Computed properties of MgTlAlTe4 (I-4)

This crystal was built from MgInAlTe4 (I-4; itself a constructed crystal) by replacing In by Tl.

How was it computed?
The geometry is from r2SCAN (VASP, 450 eV cutoff) under symmetry constraints. Values from the hybrid HSE06 (VASP) and PBEsol (GPAW) follow a separate relaxation.

Computing times, on virtual CPUs of a shared Intel Xeon server
Method | k-points | One run
r2SCAN (VASP) | 6×6×6 | not given
r2SCAN (GPAW) | 6×6×6 | 3 min on 6 CPUs
PBEsol (GPAW) | 6×6×6 | 3.5 min on 2 CPUs
MS2 (GPAW) | 6×6×6 | 7.5 min on 2 CPUs
mTASK (VASP) | 6×6×6 | not given
PBE0 (VASP) | 3×3×3 | not given
HSE06 (VASP) | 3×3×3 | not given
One run is the wall time to compute the 7-atom cell from scratch, at fixed geometry with those k-points, plus any analysis of its bands, orbitals and charges, which differs between methods. Semilocal runs correct the energies, forces and stresses of PBE0 (VASP) and HSE06 (VASP) for a coarse k-mesh, and a single run's time leaves them out.

Spin-orbit coupling is left out of the properties listed below, though the crystal holds Te and Tl. The HSE06 k-mesh is coarse, which can put its gap about 0.05 eV off.

What does the calculation predict?
Band gap (eV): r2SCAN gives 0.74, HSE06 gives 1.21, PBEsol gives 0.32
Formation energy (eV/atom): r2SCAN gives −0.554, HSE06 gives −0.553, PBEsol gives −0.389
Volume per atom (Å³): r2SCAN gives 34.66, HSE06 gives 34.46, PBEsol gives 32.96
Bulk modulus (GPa): r2SCAN gives 26, PBEsol gives 27
Harmonic-mean electron mass (m_e): r2SCAN gives 0.346, HSE06 gives 0.350, PBEsol gives 0.285

In r2SCAN the gap is indirect; the valence edge is mainly Te p; the conduction edge is mainly Te p and Tl s. PBE0 typically makes a semiconductor's gap 0.5 eV too wide. The hybrid PBE0 in the program VASP disagrees on the band gap, giving 1.84 eV.

What is known of its stability?
At 0 K, PBEsol finds no imaginary vibration at the zone centre.

Where are the atoms?
data_MgTlAlTe4
_symmetry_space_group_name_H-M 'I-4'
_symmetry_Int_Tables_number 82
_cell_length_a 6.219
_cell_length_b 6.219
_cell_length_c 12.546
_cell_angle_alpha 90
_cell_angle_beta 90
_cell_angle_gamma 90
loop_
_atom_site_label
_atom_site_fract_x
_atom_site_fract_y
_atom_site_fract_z
Mg1 0 0 0
Al1 0 0 0.5
Tl1 0.5 0 0.25
Te1 0.2093 0.2652 0.3732